Relaxed point defects in Mg2Si (Fm-3m)

Each is one defect in a periodic cell, named by the atoms that it adds and removes. Nearby atoms may have rearranged, and its site needn't be the most stable one. Unless it was free, the lattice is the bulk crystal's, which may come from another functional.

Li in place of one Mg atom (LiMg71Si36, charge -1), relaxed in r2SCAN:
108
Lattice="0 -6.3377 12.6755 12.6755 0 6.3377 -6.3377 12.6755 0" pbc="T T T"
Li 1.584 1.588 1.587
Mg -1.575 4.744 1.605
Mg -1.584 7.923 1.582
Mg -4.753 11.171 1.586
Si 3.19 -0.02 3.189
Si -0.017 3.189 3.188
Si -3.178 6.35 3.17
Si 0.01 9.493 3.17
Mg 1.604 -1.577 4.746
Mg -1.574 1.604 4.745
Mg 1.587 1.586 4.676
Mg 4.747 1.563 4.744
Mg 1.564 4.745 4.742
Mg 4.752 4.751 4.746
Mg 4.748 7.917 4.748
Mg 7.924 1.589 4.754
Mg -1.577 4.75 4.75
Mg -4.757 7.933 4.756
Mg -1.585 7.92 4.757
Mg 1.589 7.911 4.753
Mg -1.587 11.096 4.751
Mg 1.584 11.085 4.753
Si 0.002 0.001 6.333
Si 6.352 -0.001 6.348
Si -3.173 3.173 6.346
Si 3.17 3.174 6.327
Si 9.513 3.169 6.34
Si -0.004 6.345 6.347
Si 6.339 6.342 6.339
Si 3.164 9.496 6.334
Si -3.169 9.496 6.352
Mg 1.583 -1.582 7.923
Mg 4.757 -1.586 7.923
Mg 7.936 -1.583 7.926
Mg -1.583 1.585 7.918
Mg 1.588 1.587 7.896
Mg 4.757 1.591 7.913
Mg 7.949 1.58 7.925
Mg 11.172 1.585 7.924
Mg -1.589 4.756 7.924
Mg 1.585 4.755 7.915
Mg 4.752 4.751 7.915
Mg 7.929 4.76 7.92
Mg -4.751 7.918 7.949
Mg -1.584 7.92 7.936
Mg 1.579 7.926 7.917
Mg 4.755 7.931 7.923
Mg 7.918 7.947 7.927
Mg 4.76 11.101 7.902
Si 0.001 -3.17 9.513
Si 6.346 -3.165 9.502
Si 3.171 0.012 9.495
Si 9.517 0.003 9.51
Si 0.001 3.169 9.502
Si 6.343 3.169 9.506
Si -3.17 6.334 9.518
Si 3.168 6.338 9.506
Si 6.332 9.518 9.51
Mg -1.579 -1.588 11.096
Mg 1.604 -1.595 11.098
Mg 4.75 -1.588 11.097
Mg 7.924 -1.581 11.087
Mg 11.096 -1.574 11.089
Mg -1.585 1.583 11.095
Mg 1.582 1.58 11.087
Mg 4.756 1.579 11.088
Mg 7.934 1.585 11.095
Mg -4.775 4.759 11.102
Mg -1.592 4.757 11.096
Mg 1.577 4.753 11.091
Mg 4.754 4.755 11.091
Mg 7.925 4.755 11.094
Mg -1.597 7.941 11.1
Mg 1.577 7.924 11.092
Mg 4.752 7.927 11.09
Mg 1.585 -4.753 11.172
Si 9.503 -3.169 12.676
Si 3.187 -3.149 12.658
Si 0.001 -0.007 12.675
Si 6.348 0.006 12.672
Si -3.17 3.173 12.676
Si 3.168 3.164 12.674
Si -0.012 6.336 12.672
Si 6.337 6.339 12.681
Mg 4.745 -1.596 14.239
Mg 4.675 -4.752 14.26
Mg 7.895 -4.759 14.256
Mg 1.587 -1.66 14.261
Mg 7.918 -1.583 14.262
Mg 11.095 -1.585 14.26
Mg 1.586 1.557 14.262
Mg 4.757 1.576 14.261
Mg 7.918 1.587 14.257
Mg 4.749 4.749 14.263
Mg -1.595 4.757 14.28
Mg 1.575 4.752 14.256
Mg 7.923 4.752 14.271
Mg 4.749 7.926 14.267
Si 6.333 -3.171 15.843
Si 3.173 -0.01 15.841
Si 9.506 0.001 15.845
Si 6.332 3.159 15.838
Si 3.155 6.336 15.834
Mg 11.098 -4.776 17.438
Mg 7.921 -1.591 17.429
Mg 7.924 1.591 17.43
Mg 4.759 4.758 17.435
Si 6.317 6.318 18.993

Al in place of one Mg atom (AlMg71Si36, charge +1), relaxed in r2SCAN:
108
Lattice="0 -6.3377 12.6755 12.6755 0 6.3377 -6.3377 12.6755 0" pbc="T T T"
Si 0.068 0.068 0.067
Al 1.581 1.581 1.583
Mg -1.583 4.747 1.563
Mg -1.583 7.926 1.585
Mg -4.751 11.071 1.584
Si 3.103 0.068 3.104
Si 0.062 3.102 3.104
Si -3.154 6.322 3.165
Si 3.165 6.345 3.174
Si -0.012 9.526 3.169
Mg 1.563 -1.583 4.747
Mg -1.586 1.561 4.747
Mg -1.582 4.752 4.749
Mg -1.585 7.921 4.747
Mg 1.583 1.585 4.777
Mg 4.746 1.604 4.751
Mg 7.922 1.587 4.754
Mg 1.601 4.748 4.751
Mg 4.759 4.761 4.765
Mg -4.748 7.918 4.75
Mg 1.584 7.934 4.754
Mg 4.757 7.926 4.758
Mg -1.587 11.098 4.75
Mg 1.584 11.096 4.755
Si -0.002 -0.002 6.337
Si 6.32 0.001 6.325
Si -3.16 3.165 6.324
Si 3.166 3.164 6.345
Si 9.504 3.169 6.336
Si 0.002 6.328 6.322
Si 6.339 6.338 6.339
Si -3.17 9.52 6.319
Si 3.178 9.523 6.343
Mg 1.585 -1.584 7.921
Mg 4.747 -1.587 7.922
Mg 7.914 -1.582 7.922
Mg -1.583 1.587 7.922
Mg 1.578 1.578 7.934
Mg 4.75 1.581 7.93
Mg 7.908 1.586 7.917
Mg 11.067 1.585 7.922
Mg -1.581 4.748 7.919
Mg 7.92 4.75 7.924
Mg 1.586 4.753 7.925
Mg 4.753 4.751 7.926
Mg -4.758 7.926 7.909
Mg -1.585 7.926 7.913
Mg 1.589 7.914 7.927
Mg 4.756 7.921 7.924
Mg 7.926 7.909 7.916
Mg 4.755 11.092 7.941
Si 0.001 -3.167 9.504
Si 6.325 -3.171 9.514
Si 3.165 -0.015 9.523
Si 9.498 -0.004 9.502
Si 0.002 3.168 9.507
Si 6.333 3.165 9.507
Si -3.165 6.343 9.499
Si 3.169 6.337 9.506
Si 6.343 9.5 9.504
Mg 1.588 -4.75 11.068
Mg -1.591 -1.575 11.085
Mg 1.563 -1.59 11.096
Mg 4.75 -1.585 11.095
Mg 7.918 -1.59 11.094
Mg 11.086 -1.593 11.096
Mg -1.585 1.584 11.085
Mg 1.587 1.588 11.097
Mg 4.749 1.583 11.095
Mg 7.916 1.583 11.085
Mg 7.921 4.747 11.087
Mg -4.732 4.758 11.09
Mg -1.572 4.751 11.086
Mg 1.589 4.751 11.091
Mg 4.755 4.755 11.092
Mg -1.587 7.903 11.094
Mg 1.589 7.923 11.094
Mg 4.753 7.916 11.091
Si 3.104 -3.234 12.74
Si 9.508 -3.17 12.676
Si -0.001 0.003 12.678
Si 6.322 -0.012 12.68
Si -3.167 3.169 12.675
Si 3.17 3.173 12.68
Si 0.007 6.34 12.68
Si 6.343 6.339 12.672
Mg -1.587 4.759 14.24
Mg 4.776 -4.75 14.261
Mg 7.933 -4.749 14.264
Mg 1.583 -1.561 14.261
Mg 4.746 -1.587 14.28
Mg 7.922 -1.583 14.26
Mg 11.085 -1.585 14.259
Mg 1.58 1.596 14.257
Mg 4.75 1.593 14.265
Mg 7.924 1.58 14.261
Mg 1.593 4.759 14.265
Mg 4.758 4.757 14.259
Mg 7.928 4.761 14.255
Mg 4.76 7.924 14.258
Si 6.337 -3.167 15.846
Si 9.504 0.003 15.842
Si 6.345 3.186 15.855
Si 3.186 6.342 15.861
Mg 11.095 -4.732 17.432
Mg 7.92 -1.581 17.427
Mg 7.923 1.587 17.43
Mg 4.757 4.76 17.431

B in place of one Si atom (BMg72Si35, charge -1), relaxed in r2SCAN:
108
Lattice="0 -6.3377 12.6755 12.6755 0 6.3377 -6.3377 12.6755 0" pbc="T T T"
Mg 1.482 1.48 1.482
Mg -4.854 11.194 1.483
Mg -1.591 4.722 1.589
Mg -1.59 7.921 1.583
Si 3.16 -0.001 3.159
Si -0.001 3.155 3.159
Si -3.17 6.337 3.173
Si 3.169 6.338 3.169
Si 0.001 9.503 3.168
Mg 1.59 -1.591 4.723
Mg -1.589 1.584 4.722
Mg 1.591 1.588 4.723
Mg 4.755 1.581 4.745
Mg 7.952 1.593 4.749
Mg -1.582 4.747 4.747
Mg 1.582 4.744 4.744
Mg 4.751 7.952 4.749
Mg -1.58 11.095 4.747
Mg 1.614 11.085 4.748
Mg 4.758 4.765 4.754
Mg -4.754 7.93 4.757
Mg -1.585 7.92 4.753
Mg 1.594 7.93 4.756
Si 0.001 -0.004 6.324
Si 6.352 0.001 6.334
Si -3.169 3.169 6.338
Si 3.173 3.171 6.338
Si 9.516 3.161 6.337
Si 0 6.337 6.339
Si 6.342 6.351 6.339
Si -3.165 9.508 6.338
Si 3.182 9.516 6.338
B 6.337 12.674 6.337
Mg 11.194 1.482 7.818
Mg 4.857 11.191 7.819
Mg 1.584 -1.59 7.921
Mg 4.763 -1.585 7.917
Mg 7.954 -1.587 7.924
Mg -1.583 1.582 7.912
Mg 1.584 1.579 7.911
Mg 4.765 1.587 7.919
Mg 7.952 1.589 7.924
Mg -1.594 4.753 7.929
Mg 1.586 4.755 7.923
Mg 4.756 4.762 7.922
Mg 7.931 4.757 7.921
Mg -1.59 7.922 7.931
Mg 1.59 7.929 7.92
Mg 7.927 7.95 7.928
Mg 4.752 7.954 7.929
Mg -4.749 7.926 7.951
Si -0.001 -3.178 9.515
Si 6.338 -3.169 9.507
Si 3.171 0 9.502
Si 9.517 -0.001 9.493
Si 0.001 3.165 9.505
Si 6.338 3.173 9.508
Si -3.179 6.338 9.519
Si 3.167 6.338 9.511
Si 6.338 9.516 9.498
Mg -1.588 -1.611 11.085
Mg 1.586 -1.616 11.084
Mg 4.747 -1.591 11.093
Mg 7.929 -1.584 11.082
Mg 11.087 -1.588 11.062
Mg -1.592 1.581 11.092
Mg 1.582 1.575 11.091
Mg 4.753 1.583 11.09
Mg 7.932 1.584 11.084
Mg -1.614 4.749 11.089
Mg 1.573 4.751 11.094
Mg 4.754 4.759 11.102
Mg 7.921 4.756 11.101
Mg -1.616 7.925 11.089
Mg 1.575 7.923 11.096
Mg 4.754 7.928 11.093
Mg 1.482 -4.854 11.194
Mg -4.856 4.854 11.195
Si 3.156 -3.179 12.676
Si 9.503 -3.17 12.675
Si -0.003 -0.013 12.675
Si 6.338 0.001 12.674
Si -3.178 3.177 12.676
Si 3.165 3.168 12.675
Si -0.014 6.337 12.679
Si 6.337 6.342 12.689
Mg 7.919 -4.757 14.266
Mg 4.725 -4.747 14.266
Mg 1.587 -1.613 14.264
Mg 4.744 -1.592 14.257
Mg 7.923 -1.582 14.26
Mg 11.092 -1.592 14.257
Mg 1.58 1.574 14.259
Mg 4.756 1.594 14.269
Mg 7.92 1.591 14.266
Mg -1.614 4.745 14.264
Mg 4.747 4.75 14.29
Mg 1.583 4.757 14.268
Mg 7.927 4.753 14.291
Mg 4.747 7.929 14.29
Si 6.337 -3.165 15.845
Si 9.509 0.001 15.84
Si 6.339 3.182 15.855
Si 3.178 6.338 15.854
Mg 7.928 -1.583 17.43
Mg 7.929 1.616 17.424
Mg 11.191 -4.855 17.529
Mg 4.857 4.86 17.533

B in place of one Si atom (BMg72Si35, atomic moments summing to 0.4 μB), relaxed in r2SCAN:
108
Lattice="0 -6.3377 12.6755 12.6755 0 6.3377 -6.3377 12.6755 0" pbc="T T T"
B 0 0 0
Mg 1.479 1.489 1.482
Mg -4.854 11.183 1.481
Mg -1.59 4.73 1.589
Mg -1.59 7.917 1.583
Si 3.154 0 3.153
Si -0.003 3.157 3.159
Si -3.17 6.338 3.172
Si 3.169 6.338 3.169
Si 0.002 9.504 3.168
Mg 1.589 -1.587 4.724
Mg -1.59 1.588 4.726
Mg 1.588 1.584 4.724
Mg 4.753 1.586 4.745
Mg 7.951 1.589 4.75
Mg -1.583 4.744 4.749
Mg 1.583 4.749 4.746
Mg 4.753 7.953 4.75
Mg -1.583 11.09 4.745
Mg 1.613 11.088 4.749
Mg 4.757 4.76 4.755
Mg -4.754 7.926 4.756
Mg -1.584 7.923 4.754
Mg 1.592 7.925 4.755
Si 0 -0.005 6.325
Si 6.348 0 6.331
Si -3.169 3.169 6.338
Si 3.171 3.169 6.337
Si 9.515 3.16 6.34
Si 0.001 6.337 6.339
Si 6.341 6.349 6.339
Si -3.166 9.508 6.337
Si 3.184 9.518 6.337
Mg 11.186 1.487 7.825
Mg 4.856 11.197 7.819
Mg 1.584 -1.593 7.921
Mg 4.762 -1.582 7.918
Mg 7.951 -1.591 7.924
Mg -1.583 1.579 7.914
Mg 1.584 1.582 7.912
Mg 4.762 1.583 7.919
Mg 7.948 1.592 7.924
Mg -1.592 4.756 7.929
Mg 1.585 4.751 7.923
Mg 4.755 4.764 7.923
Mg 7.929 4.753 7.922
Mg -1.59 7.918 7.931
Mg 1.591 7.932 7.922
Mg 4.751 7.947 7.929
Mg 7.926 7.951 7.927
Mg -4.748 7.929 7.95
Si 0 -3.18 9.518
Si 6.338 -3.169 9.506
Si 3.171 0 9.502
Si 9.516 0.001 9.493
Si 0.001 3.165 9.505
Si 6.337 3.172 9.508
Si -3.178 6.337 9.52
Si 3.168 6.337 9.511
Si 6.338 9.518 9.495
Mg -1.589 -1.614 11.086
Mg 1.587 -1.609 11.085
Mg 4.747 -1.594 11.091
Mg 7.928 -1.58 11.082
Mg 11.086 -1.591 11.062
Mg -1.591 1.584 11.091
Mg 1.583 1.574 11.09
Mg 4.753 1.587 11.09
Mg 7.93 1.582 11.084
Mg -1.61 4.746 11.089
Mg 1.575 4.754 11.094
Mg 4.754 4.755 11.101
Mg 7.92 4.759 11.1
Mg -1.612 7.929 11.089
Mg 1.576 7.92 11.095
Mg 4.754 7.931 11.092
Mg 1.484 -4.857 11.191
Mg -4.85 4.854 11.19
Si 3.155 -3.18 12.675
Si 9.504 -3.17 12.676
Si -0.003 -0.012 12.674
Si 6.337 0.001 12.674
Si -3.178 3.178 12.674
Si 3.167 3.168 12.676
Si -0.01 6.338 12.682
Si 6.338 6.343 12.688
Mg 4.725 -4.751 14.264
Mg 7.921 -4.752 14.267
Mg 1.585 -1.616 14.263
Mg 4.746 -1.587 14.258
Mg 7.922 -1.585 14.259
Mg 11.092 -1.588 14.257
Mg 1.581 1.577 14.258
Mg 4.755 1.588 14.267
Mg 7.921 1.594 14.265
Mg -1.612 4.749 14.263
Mg 7.927 4.75 14.288
Mg 1.585 4.752 14.268
Mg 4.75 4.754 14.288
Mg 4.749 7.925 14.289
Si 6.337 -3.166 15.845
Si 9.508 0 15.841
Si 6.34 3.181 15.854
Si 3.184 6.338 15.86
Mg 7.928 -1.579 17.431
Mg 7.928 1.608 17.424
Mg 11.194 -4.848 17.535
Mg 4.857 4.846 17.529

Al in place of one Si atom (AlMg32Si15, charge +1, atomic moments summing to 0.6 μB), relaxed in r2SCAN:
48
Lattice="-6.3377 6.3377 -6.3377 6.3377 6.3377 -6.3377 -6.3377 -6.3377 -6.3377" pbc="T T T"
Mg -11.016 1.617 -14.285
Mg -4.758 4.767 -14.257
Mg -1.576 4.761 -14.25
Mg -4.758 7.909 -14.255
Mg -1.579 7.913 -14.25
Si -9.484 3.185 -12.679
Si -3.186 3.179 -12.679
Mg -11.016 -1.606 -11.061
Mg -11.017 1.605 -11.074
Mg -7.924 1.59 -11.088
Mg -4.749 1.587 -11.091
Mg -1.656 1.618 -11.061
Mg -4.76 4.766 -11.101
Mg -1.577 4.76 -11.108
Mg -4.76 7.909 -11.103
Mg -1.579 7.915 -11.108
Si -9.484 0 -9.494
Si -3.186 0 -9.5
Si -6.337 3.177 -9.501
Si 0 3.16 -9.519
Si -3.15 6.337 -9.52
Si 3.147 6.338 -9.527
Si 0.001 9.515 -9.517
Mg -4.681 4.719 -7.959
Mg 4.68 7.944 -7.959
Mg -4.758 -1.578 -7.912
Mg -1.576 -1.571 -7.917
Mg -4.76 1.578 -7.913
Mg -1.577 1.571 -7.919
Mg 1.587 4.747 -7.932
Mg 4.68 4.733 -7.947
Mg -1.588 4.75 -7.929
Mg -1.587 7.927 -7.929
Mg 1.589 7.925 -7.931
Si -6.337 0 -6.342
Si 0.001 0 -6.342
Si -3.151 3.159 -6.341
Si 3.147 3.153 -6.341
Si 0.001 6.338 -6.342
Mg -4.758 -1.576 -4.77
Mg -1.578 -1.571 -4.766
Mg -4.76 1.576 -4.77
Mg -1.579 1.571 -4.763
Mg -1.587 4.75 -4.751
Mg 1.589 4.748 -4.753
Mg 4.68 4.72 -4.735
Si 0.001 3.161 -3.164
Al 0.001 0 -0.004

Al in place of one Si atom (AlMg72Si35, charge -1), relaxed in r2SCAN:
108
Lattice="0 -6.3377 12.6755 12.6755 0 6.3377 -6.3377 12.6755 0" pbc="T T T"
Al 0 0 0
Mg 1.587 1.586 1.585
Mg -1.585 4.747 1.586
Mg -1.578 7.915 1.578
Mg -4.75 11.089 1.588
Si 3.192 0 3.189
Si 0.002 3.192 3.186
Si -3.169 6.337 3.172
Si 3.169 6.338 3.169
Si 0 9.504 3.168
Mg 1.587 -1.586 4.746
Mg -1.585 1.589 4.745
Mg 1.588 1.592 4.745
Mg 4.761 1.578 4.758
Mg 7.93 1.59 4.753
Mg -1.577 4.758 4.759
Mg 1.578 4.76 4.753
Mg 4.752 4.759 4.752
Mg -4.759 7.918 4.762
Mg -1.587 7.923 4.751
Mg 1.583 7.919 4.759
Mg 4.746 7.927 4.753
Mg -1.575 11.099 4.76
Mg 1.589 11.088 4.753
Si 0.002 0.01 6.327
Si 6.349 0.002 6.347
Si -3.169 3.169 6.338
Si 3.172 3.172 6.339
Si 9.487 3.192 6.338
Si -0.002 6.339 6.338
Si 6.328 6.348 6.34
Si -3.166 9.507 6.338
Si 3.147 9.489 6.339
Mg 1.58 -1.577 7.915
Mg 4.756 -1.588 7.924
Mg 7.931 -1.583 7.928
Mg -1.586 1.589 7.919
Mg 1.585 1.585 7.917
Mg 4.759 1.587 7.924
Mg 7.931 1.586 7.927
Mg 11.092 1.59 7.924
Mg -1.585 4.759 7.915
Mg 1.584 4.756 7.922
Mg 4.751 4.756 7.923
Mg 7.918 4.763 7.918
Mg -4.753 7.92 7.927
Mg -1.58 7.917 7.92
Mg 1.576 7.919 7.915
Mg 4.747 7.932 7.925
Mg 7.922 7.926 7.926
Mg 4.751 11.087 7.924
Si 6.338 -3.169 9.507
Si 0.001 -3.149 9.484
Si 3.173 0.001 9.503
Si 9.492 0.002 9.526
Si 0.001 3.166 9.503
Si 6.337 3.171 9.51
Si -3.155 6.336 9.487
Si 3.165 6.336 9.509
Si 6.337 9.486 9.53
Mg 1.587 -4.75 11.089
Mg -1.584 -1.589 11.087
Mg 1.59 -1.595 11.088
Mg 4.762 -1.581 11.098
Mg 7.917 -1.579 11.093
Mg 11.09 -1.583 11.086
Mg -1.58 1.575 11.096
Mg 1.587 1.582 11.09
Mg 4.754 1.582 11.091
Mg 7.922 1.579 11.098
Mg -4.754 4.747 11.088
Mg 7.924 4.749 11.094
Mg -1.594 4.752 11.086
Mg 1.578 4.75 11.089
Mg 4.753 4.753 11.096
Mg -1.593 7.921 11.085
Mg 1.581 7.926 11.089
Mg 4.757 7.915 11.098
Si 3.191 -3.151 12.675
Si 9.504 -3.17 12.675
Si 0.009 -0.011 12.673
Si 6.34 -0.001 12.675
Si -3.149 3.146 12.675
Si 3.165 3.165 12.674
Si -0.012 6.335 12.665
Si 6.335 6.328 12.686
Mg 7.913 -4.762 14.253
Mg 4.749 -4.75 14.26
Mg 1.591 -1.59 14.26
Mg 4.755 -1.582 14.254
Mg 7.925 -1.585 14.262
Mg 11.097 -1.58 14.251
Mg 1.586 1.579 14.261
Mg 4.76 1.578 14.26
Mg 7.915 1.579 14.254
Mg -1.592 4.747 14.26
Mg 4.749 4.745 14.268
Mg 7.922 4.749 14.268
Mg 1.577 4.76 14.255
Mg 4.75 7.924 14.267
Si 6.337 -3.166 15.845
Si 9.507 0 15.841
Si 6.335 3.146 15.827
Si 3.146 6.338 15.824
Mg 11.087 -4.751 17.425
Mg 7.916 -1.577 17.435
Mg 7.923 1.59 17.427
Mg 4.751 4.752 17.428

Al in place of one Si atom (AlMg72Si35, atomic moments summing to 0.4 μB), relaxed in r2SCAN:
108
Lattice="0 -6.3377 12.6755 12.6755 0 6.3377 -6.3377 12.6755 0" pbc="T T T"
Al 0 0.001 0
Mg 1.596 1.612 1.585
Mg -1.583 4.753 1.584
Mg -1.575 7.91 1.578
Mg -4.754 11.057 1.581
Si 3.173 -0.001 3.17
Si 0.002 3.188 3.181
Si -3.168 6.335 3.17
Si 3.169 6.338 3.169
Si 0.002 9.507 3.169
Mg 1.578 -1.587 4.748
Mg -1.589 1.589 4.744
Mg 1.578 1.588 4.744
Mg 4.754 1.583 4.755
Mg 7.925 1.591 4.759
Mg -1.58 4.755 4.758
Mg 1.58 4.763 4.755
Mg 4.751 4.756 4.754
Mg -4.757 7.91 4.763
Mg -1.586 7.919 4.754
Mg 1.58 7.911 4.756
Mg 4.749 7.927 4.754
Mg -1.584 11.09 4.756
Mg 1.582 11.09 4.757
Si -0.003 0.011 6.324
Si 6.339 0 6.34
Si -3.169 3.169 6.338
Si 3.167 3.168 6.335
Si 9.48 3.198 6.341
Si 0.003 6.339 6.331
Si 6.324 6.349 6.338
Si -3.17 9.507 6.337
Si 3.147 9.491 6.337
Mg 1.579 -1.575 7.913
Mg 4.752 -1.588 7.924
Mg 7.925 -1.586 7.93
Mg -1.586 1.588 7.919
Mg 1.581 1.585 7.918
Mg 4.753 1.584 7.923
Mg 7.921 1.587 7.927
Mg 11.072 1.587 7.922
Mg -1.579 4.762 7.912
Mg 1.582 4.756 7.918
Mg 4.751 4.755 7.921
Mg 7.912 4.763 7.918
Mg -4.751 7.921 7.928
Mg -1.576 7.913 7.918
Mg 1.576 7.919 7.917
Mg 4.748 7.924 7.925
Mg 7.922 7.92 7.923
Mg 4.749 11.088 7.933
Si 6.338 -3.169 9.507
Si 0.001 -3.141 9.482
Si 3.171 0.002 9.505
Si 9.48 0.003 9.529
Si 0.002 3.169 9.505
Si 6.336 3.17 9.508
Si -3.143 6.335 9.484
Si 3.167 6.336 9.508
Si 6.337 9.48 9.531
Mg 1.589 -4.75 11.08
Mg -1.584 -1.582 11.09
Mg 1.589 -1.586 11.088
Mg 4.762 -1.58 11.096
Mg 7.914 -1.575 11.096
Mg 11.089 -1.583 11.085
Mg -1.574 1.576 11.095
Mg 1.587 1.584 11.092
Mg 4.756 1.583 11.095
Mg 7.916 1.577 11.101
Mg 7.923 4.75 11.094
Mg -4.735 4.752 11.092
Mg -1.583 4.752 11.086
Mg 1.585 4.754 11.09
Mg 4.756 4.753 11.095
Mg -1.588 7.924 11.083
Mg 1.586 7.926 11.089
Mg 4.759 7.913 11.1
Si 3.191 -3.152 12.677
Si 9.507 -3.169 12.676
Si 0.014 -0.01 12.675
Si 6.335 0 12.682
Si -3.142 3.14 12.672
Si 3.171 3.17 12.679
Si -0.001 6.339 12.673
Si 6.341 6.327 12.689
Mg 4.755 -4.751 14.256
Mg 7.922 -4.752 14.258
Mg 1.588 -1.589 14.259
Mg 4.757 -1.573 14.257
Mg 7.923 -1.581 14.259
Mg 11.095 -1.571 14.25
Mg 1.587 1.582 14.259
Mg 4.758 1.575 14.258
Mg 7.918 1.584 14.255
Mg -1.588 4.748 14.255
Mg 7.926 4.749 14.269
Mg 1.584 4.755 14.259
Mg 4.759 4.75 14.269
Mg 4.76 7.926 14.265
Si 6.335 -3.168 15.844
Si 9.506 0.003 15.844
Si 6.336 3.15 15.832
Si 3.165 6.34 15.844
Mg 11.092 -4.719 17.432
Mg 7.912 -1.572 17.435
Mg 7.92 1.586 17.43
Mg 4.741 4.727 17.429

One interstitial H atom (HMg32Si16), relaxed in r2SCAN with the lattice free:
49
Lattice="-6.3054 6.3585 6.3585 -6.3054 -6.3585 6.3585 6.3054 -6.3585 6.3585" pbc="T T T"
Si -3.123 0.007 3.16
Mg -1.568 -1.586 4.768
Si -3.163 -3.182 6.347
Mg -1.568 -4.773 7.926
Mg 1.595 -4.773 7.926
Mg -7.874 -1.572 7.94
Mg -4.721 -1.57 7.94
Mg -1.568 -1.586 7.926
Mg -7.874 1.586 7.94
Mg -4.721 1.584 7.94
Mg -7.872 -4.705 7.994
Mg -4.706 -4.696 8.003
Mg -7.872 4.719 7.994
Mg -4.706 4.71 8.003
Si -3.163 -6.352 9.517
Si 0.01 -3.196 9.503
Si -3.123 0.007 9.534
Si -6.295 -3.149 9.55
Si -6.295 3.162 9.55
Mg 1.599 -1.649 11.05
Mg -4.721 -7.945 11.128
Mg -1.568 -7.931 11.112
Mg 1.584 -7.929 11.113
Mg -7.874 -4.758 11.127
Mg -4.721 -4.759 11.128
Mg -1.568 -4.773 11.112
Mg 1.584 -4.774 11.113
Mg -7.873 -1.572 11.127
Mg -4.711 -1.572 11.127
Mg -1.567 -1.639 11.059
Mg -7.873 1.585 11.127
Mg -4.711 1.586 11.127
Si -3.123 -9.538 12.706
Si -6.298 -6.352 12.706
Si 0.007 -6.352 12.706
Si -9.469 -3.163 12.706
Si -3.123 -3.165 12.706
H -11.111 0.007 12.706
Si -6.292 0.007 12.706
Si -0.07 0.007 12.706
Mg -4.721 -7.945 14.283
Mg -7.874 -4.758 14.285
Mg -4.721 -4.759 14.283
Mg -7.873 -1.572 14.284
Mg -4.711 -1.572 14.284
Si -3.163 -6.352 15.894
Si -6.295 -3.149 15.861
Mg -7.872 -4.705 17.418
Mg -4.706 -4.696 17.408
